Relaxed point defects in GdYO2 (P63/mmc)

Each is one defect in a periodic cell, named by the atoms that it adds and removes. Nearby atoms may have rearranged, and its site needn't be the most stable one. Unless it was free, the lattice is the bulk crystal's, which may come from another functional.

One interstitial He atom (Gd16HeO32Y16), relaxed in r2SCAN with the lattice free:
65
Lattice="-7.1928 -6.2437 0.0032 -14.3857 0 0 -7.1928 -12.4807 -13.0952" pbc="T T T"
Y -23.377 -15.607 -13.084
Y -19.78 -15.607 -13.084
Y -16.184 -15.603 -13.084
Y -12.587 -15.603 -13.084
Y -17.99 -12.487 -13.088
Y -10.782 -12.487 -13.088
Y -7.193 -12.476 -13.089
O -21.578 -16.653 -12.058
O -16.182 -13.521 -12.053
O -12.59 -13.521 -12.053
O -25.178 -16.648 -12.047
O -17.979 -16.648 -12.047
O -14.386 -16.644 -12.038
O -19.785 -13.523 -12.05
O -8.987 -13.523 -12.05
Gd -23.377 -13.527 -9.816
Gd -19.78 -13.527 -9.816
Gd -16.184 -13.521 -9.818
Gd -12.588 -13.521 -9.818
Gd -17.981 -10.407 -9.819
Gd -14.386 -10.405 -9.821
Gd -10.79 -10.407 -9.819
Gd -7.193 -10.405 -9.807
O -21.578 -10.404 -7.562
O -17.977 -10.4 -7.584
O -14.386 -10.394 -7.588
O -10.794 -10.4 -7.584
O -16.182 -7.282 -7.585
O -12.589 -7.282 -7.585
O -8.997 -7.272 -7.59
O -5.388 -7.272 -7.59
Y -19.766 -9.346 -6.566
Y -9.006 -9.346 -6.566
Y -14.386 -6.254 -6.556
Y -16.182 -9.362 -6.545
Y -12.589 -9.362 -6.545
Y -17.979 -6.234 -6.532
Y -10.792 -6.234 -6.532
Y -7.193 -6.236 -6.54
O -23.408 -11.456 -5.508
O -19.749 -11.456 -5.508
O -16.183 -11.432 -5.499
O -12.589 -11.432 -5.499
O -17.982 -8.324 -5.504
O -14.386 -8.322 -5.503
O -10.789 -8.324 -5.504
O -7.193 -8.268 -5.521
He -21.578 -10.365 -4.708
Gd -17.991 -8.328 -3.265
Gd -14.386 -8.316 -3.266
Gd -10.78 -8.328 -3.265
Gd -8.99 -5.194 -3.263
Gd -5.396 -5.194 -3.263
Gd -21.578 -8.304 -3.242
Gd -16.211 -5.217 -3.24
Gd -12.56 -5.217 -3.24
O -19.783 -5.196 -1.027
O -16.207 -5.213 -1.021
O -12.565 -5.213 -1.021
O -8.988 -5.196 -1.027
O -14.386 -2.071 -1.029
O -10.794 -2.093 -1.031
O -7.193 -2.087 -1.035
O -3.592 -2.093 -1.031
Y -7.193 -0.003 -0.004

One interstitial P atom (Gd16O32PY16, net moment 0.3 μB), relaxed in r2SCAN with the lattice free:
65
Lattice="-7.2146 -6.2828 0 -14.4292 0 0 7.2147 12.5655 -13.0336" pbc="T T T"
Y -10.809 6.294 -13.005
Y -7.203 6.264 -12.997
Y -3.618 6.264 -12.997
Y -0.013 6.294 -13.005
Y -9.018 9.427 -12.971
Y -1.804 9.427 -12.971
Y 1.804 9.408 -12.979
O -7.154 8.402 -12.057
O -3.667 8.402 -12.057
O -5.411 11.458 -12.075
O -1.78 11.53 -11.969
O 5.388 11.53 -11.969
O -10.822 8.375 -11.945
O 0.001 8.375 -11.945
O 1.804 11.475 -11.93
Gd -12.625 5.184 -9.831
Gd -9.018 5.242 -9.764
Gd -1.803 5.242 -9.764
Gd -7.185 8.372 -9.818
Gd -3.637 8.372 -9.818
Gd -5.411 5.184 -9.697
Gd 0.03 8.372 -9.71
Gd 3.578 8.372 -9.71
O -14.429 2.092 -7.584
O -10.822 2.092 -7.584
O -12.625 5.192 -7.599
O -9.041 5.247 -7.56
O -1.78 5.247 -7.56
O -7.154 2.119 -7.472
O -3.667 2.119 -7.472
O -5.411 5.175 -7.454
Y -9.018 3.144 -6.558
Y -1.804 3.144 -6.558
Y -14.442 0.011 -6.524
Y -10.809 0.011 -6.524
Y -12.625 3.126 -6.55
Y -10.833 6.264 -6.532
Y 0.012 6.264 -6.532
Y -5.411 3.148 -6.173
O -5.411 0.867 -5.475
O -12.625 1.049 -5.484
O -8.998 1.063 -5.474
O -1.824 1.063 -5.474
O -10.829 4.155 -5.478
O 0.007 4.155 -5.478
O -7.38 4.282 -5.473
O -3.441 4.282 -5.473
P -12.625 -3.111 -3.248
Gd -18.091 -2.225 -3.248
Gd -7.16 -2.225 -3.248
Gd -14.828 -1.826 -3.248
Gd -10.423 -1.826 -3.248
Gd -5.411 0.629 -3.248
Gd -12.625 1.012 -3.248
Gd -8.898 1.183 -3.248
Gd -1.923 1.183 -3.248
O -19.84 -5.233 -1.011
O -16.212 -5.22 -1.021
O -9.038 -5.22 -1.021
O -7.207 -2.128 -1.017
O -3.614 -2.128 -1.017
O -14.595 -2 -1.022
O -10.656 -2 -1.022
O -5.411 0.867 -1.021
Y -12.625 -3.135 -0.322

One interstitial Cl atom (ClGd16O32Y16, net moment 1 μB), relaxed in r2SCAN with the lattice free:
65
Lattice="-7.243 -6.2808 0 -14.4861 0 0 7.2431 12.5616 -13.0226" pbc="T T T"
Y 0.002 6.273 -12.913
O -10.872 8.367 -12.022
O -7.241 8.373 -12.027
O -3.609 8.367 -12.022
O 0.002 8.438 -11.989
O -5.357 11.472 -11.986
O -1.789 11.543 -12.029
O 1.794 11.543 -12.029
O 5.362 11.472 -11.986
Gd -12.238 4.974 -9.788
Gd -2.244 4.974 -9.788
Gd -8.994 5.36 -9.788
Gd -5.487 5.36 -9.788
Cl 0.002 6.206 -9.788
Gd -3.56 8.273 -9.788
Gd 3.565 8.273 -9.788
Gd -7.241 8.394 -9.788
Gd 0.002 8.761 -9.788
O -10.852 2.086 -7.554
O -3.629 2.086 -7.554
O -7.241 2.158 -7.587
O -12.6 5.192 -7.59
O -1.881 5.192 -7.59
O -14.484 2.092 -7.549
O -9.032 5.262 -7.547
O -5.449 5.262 -7.547
Y 0.002 6.273 -6.663
Y -18.101 0.001 -6.509
Y -14.484 0.01 -6.49
Y -10.867 0.001 -6.509
Y -12.666 3.13 -6.527
Y -1.815 3.13 -6.527
Y -9.051 3.156 -6.531
Y -5.431 3.156 -6.531
O -9.007 1.024 -5.543
O -5.474 1.024 -5.543
O -16.302 1.053 -5.478
O -12.666 1.053 -5.478
O -10.853 4.186 -5.501
O -7.241 4.193 -5.481
O -3.629 4.186 -5.501
O 0.002 4.235 -5.548
Gd -18.105 -2.097 -3.277
Gd -10.862 -2.097 -3.277
Gd -7.241 -2.073 -3.304
Gd -9.039 1.049 -3.305
Gd -5.442 1.049 -3.305
Gd -14.484 -2.073 -3.25
Gd -12.685 1.049 -3.248
Gd -1.796 1.049 -3.248
O -16.302 -5.228 -1.076
O -12.666 -5.228 -1.076
O -10.853 -2.095 -1.052
O -7.241 -2.088 -1.073
O -3.629 -2.095 -1.052
O -19.961 -5.257 -1.01
O -9.007 -5.257 -1.01
O -14.484 -2.046 -1.005
Y -7.241 0.01 -0.063
Y -16.301 -3.151 -0.027
Y -12.666 -3.151 -0.027
Y -9.051 -3.125 -0.022
Y -5.431 -3.125 -0.022
Y -10.858 0.001 -0.045
Y -3.624 0.001 -0.045

One interstitial H atom (Gd16HO32Y16, net moment 1 μB), relaxed in r2SCAN with the lattice free:
65
Lattice="-7.1945 -6.2454 -0.0001 -14.3891 0 0 -7.1945 -12.4909 -13.0906" pbc="T T T"
O -25.185 -16.664 -12.095
O -21.585 -16.668 -12.092
O -17.984 -16.668 -12.092
O -14.384 -16.664 -12.095
O -19.785 -13.523 -12.099
O -16.19 -13.528 -12.094
O -12.59 -13.53 -12.094
O -8.991 -13.528 -12.094
Gd -19.785 -13.556 -9.856
Gd -23.366 -13.526 -9.857
Gd -16.203 -13.526 -9.857
Gd -12.59 -13.536 -9.857
H -19.785 -11.443 -9.863
Gd -17.955 -10.396 -9.857
Gd -14.382 -10.436 -9.858
Gd -10.799 -10.436 -9.858
Gd -7.226 -10.396 -9.857
O -21.577 -10.419 -7.621
O -17.992 -10.419 -7.621
O -14.39 -10.423 -7.623
O -10.79 -10.423 -7.623
O -16.185 -7.281 -7.62
O -12.59 -7.277 -7.616
O -8.996 -7.281 -7.62
O -5.396 -7.284 -7.62
Y -21.583 -12.493 -6.573
Y -17.986 -12.493 -6.573
Y -14.389 -12.494 -6.579
Y -10.791 -12.494 -6.579
Y -19.785 -9.369 -6.585
Y -16.186 -9.37 -6.591
Y -12.59 -9.372 -6.595
Y -8.995 -9.37 -6.591
O -23.382 -11.444 -5.546
O -19.785 -11.444 -5.543
O -16.187 -11.444 -5.546
O -12.59 -11.445 -5.548
O -17.984 -8.336 -5.547
O -14.388 -8.338 -5.549
O -10.792 -8.338 -5.549
O -7.197 -8.336 -5.547
Gd -21.584 -8.329 -3.311
Gd -17.986 -8.329 -3.311
Gd -14.389 -8.329 -3.313
Gd -10.792 -8.329 -3.313
Gd -16.188 -5.2 -3.312
Gd -12.59 -5.199 -3.309
Gd -8.993 -5.2 -3.312
Gd -5.396 -5.2 -3.315
O -16.187 -5.2 -1.079
O -12.59 -5.2 -1.076
O -8.993 -5.2 -1.079
O -5.396 -5.2 -1.081
O -14.389 -2.091 -1.076
O -10.792 -2.091 -1.076
O -7.196 -2.089 -1.078
O -3.596 -2.089 -1.078
Y -17.987 -6.248 -0.049
Y -14.389 -6.248 -0.046
Y -10.791 -6.248 -0.046
Y -7.194 -6.248 -0.049
Y -16.187 -3.125 -0.034
Y -12.59 -3.125 -0.028
Y -8.994 -3.125 -0.034
Y -5.396 -3.124 -0.038

One interstitial N atom (Gd16NO32Y16, net moment 0.7 μB), relaxed in r2SCAN with the lattice free:
65
Lattice="-7.1942 -6.251 -0.001 -14.3884 0 0 7.1942 12.5 -13.0751" pbc="T T T"
Y 1.786 9.368 -12.74
O -5.408 5.353 -12.083
O -10.66 8.253 -12.086
O -7.205 8.344 -12.054
O -3.611 8.344 -12.054
O -0.156 8.253 -12.086
O -5.408 11.469 -12.057
O -1.813 11.464 -12.064
O 5.385 11.464 -12.064
N 1.786 9.341 -10.234
Gd -12.602 5.184 -9.832
Gd -9.026 5.198 -9.84
Gd -5.408 5.227 -9.839
Gd -1.791 5.198 -9.84
Gd -0.066 8.325 -9.84
Gd 3.638 8.325 -9.84
Gd -7.155 8.377 -9.831
Gd -3.661 8.377 -9.831
O -14.391 2.1 -7.6
O -10.814 2.1 -7.6
O -7.226 2.076 -7.583
O -3.591 2.076 -7.583
O -9.009 5.222 -7.607
O -5.408 5.229 -7.581
O -1.807 5.222 -7.607
O 1.786 5.205 -7.593
Y -9.008 3.135 -6.554
Y -5.408 3.127 -6.609
Y -1.809 3.135 -6.554
Y -7.199 6.261 -6.557
Y -3.617 6.261 -6.557
Y -12.602 3.138 -6.513
Y -0.015 6.256 -6.549
Y 3.587 6.256 -6.549
O -16.19 1.05 -5.535
O -9.015 1.05 -5.535
O -12.602 1.052 -5.497
O -5.408 1.058 -5.54
O -10.795 4.175 -5.496
O -7.203 4.172 -5.538
O -3.614 4.172 -5.538
O -0.021 4.175 -5.496
Gd -14.395 -2.071 -3.306
Gd -10.809 -2.071 -3.306
Gd -9 1.048 -3.306
Gd -1.816 1.048 -3.306
Gd -5.408 1.069 -3.308
Gd -18.021 -2.085 -3.243
Gd -7.184 -2.085 -3.243
Gd -12.602 1.082 -3.244
O -12.602 -5.161 -1.091
O -14.388 -2.088 -1.082
O -10.816 -2.088 -1.082
O -8.978 1.041 -1.098
O -1.838 1.041 -1.098
O -19.797 -5.158 -1.008
O -7.17 -2.102 -1.009
O -3.646 -2.102 -1.009
Y -16.198 -3.127 -0.056
Y -9.007 -3.127 -0.056
Y -14.409 0.008 -0.059
Y -10.796 0.008 -0.059
Y -12.602 -3.114 -0.03
Y -7.197 0.007 -0.049
Y -3.619 0.007 -0.049

One interstitial F atom (FGd16O32Y16, net moment 1 μB), relaxed in r2SCAN with the lattice free:
65
Lattice="-7.2214 -6.2617 -0.0066 -14.4429 0 0 7.2215 12.5095 -13.0545" pbc="T T T"
Y 1.801 9.332 -12.888
F -5.42 5.406 -12.125
O -10.723 8.309 -12.121
O -0.117 8.309 -12.121
O -7.245 8.389 -12.091
O -3.595 8.389 -12.091
O -5.42 11.515 -12.083
O -1.796 11.533 -12.101
O 5.399 11.533 -12.101
O 1.801 9.483 -10.506
Gd -9.036 5.287 -9.855
Gd -1.804 5.287 -9.855
Gd -0.011 8.411 -9.855
Gd 3.613 8.411 -9.855
Gd -12.642 5.254 -9.846
Gd -7.222 8.417 -9.847
Gd -3.618 8.417 -9.847
Gd -5.42 5.283 -9.722
O -14.433 2.165 -7.609
O -10.85 2.165 -7.609
O -7.187 2.177 -7.611
O -3.653 2.177 -7.611
O -9.038 5.284 -7.613
O -5.42 5.254 -7.572
O -1.802 5.284 -7.613
O 1.801 5.251 -7.6
Y -14.463 0.075 -6.58
Y -10.82 0.075 -6.58
Y -9.029 3.207 -6.601
Y -1.811 3.207 -6.601
Y 0.003 6.32 -6.601
Y 3.6 6.32 -6.601
Y -12.642 3.194 -6.542
Y -5.42 3.181 -6.493
O -9.02 1.115 -5.575
O -1.82 1.115 -5.575
O -12.642 1.094 -5.529
O -5.42 1.085 -5.538
O -10.823 4.245 -5.514
O -7.247 4.247 -5.535
O -3.593 4.247 -5.535
O -0.017 4.245 -5.514
Gd -18.083 -2.03 -3.279
Gd -14.458 -2.023 -3.313
Gd -10.825 -2.023 -3.313
Gd -7.2 -2.03 -3.279
Gd -12.642 1.115 -3.295
Gd -9.033 1.113 -3.349
Gd -5.42 1.101 -3.31
Gd -1.807 1.113 -3.349
O -16.246 -5.159 -1.135
O -12.642 -5.158 -1.082
O -9.037 -5.159 -1.135
O -14.436 -2.049 -1.093
O -10.847 -2.049 -1.093
O -19.863 -5.121 -1.047
O -7.144 -2.029 -1.018
O -3.696 -2.029 -1.018
Y -16.269 -3.065 -0.066
Y -9.014 -3.065 -0.066
Y -10.838 0.037 -0.06
Y -0.003 0.037 -0.06
Y -7.304 0.115 -0.134
Y -3.536 0.115 -0.134
Y -12.642 -3.08 -0.034
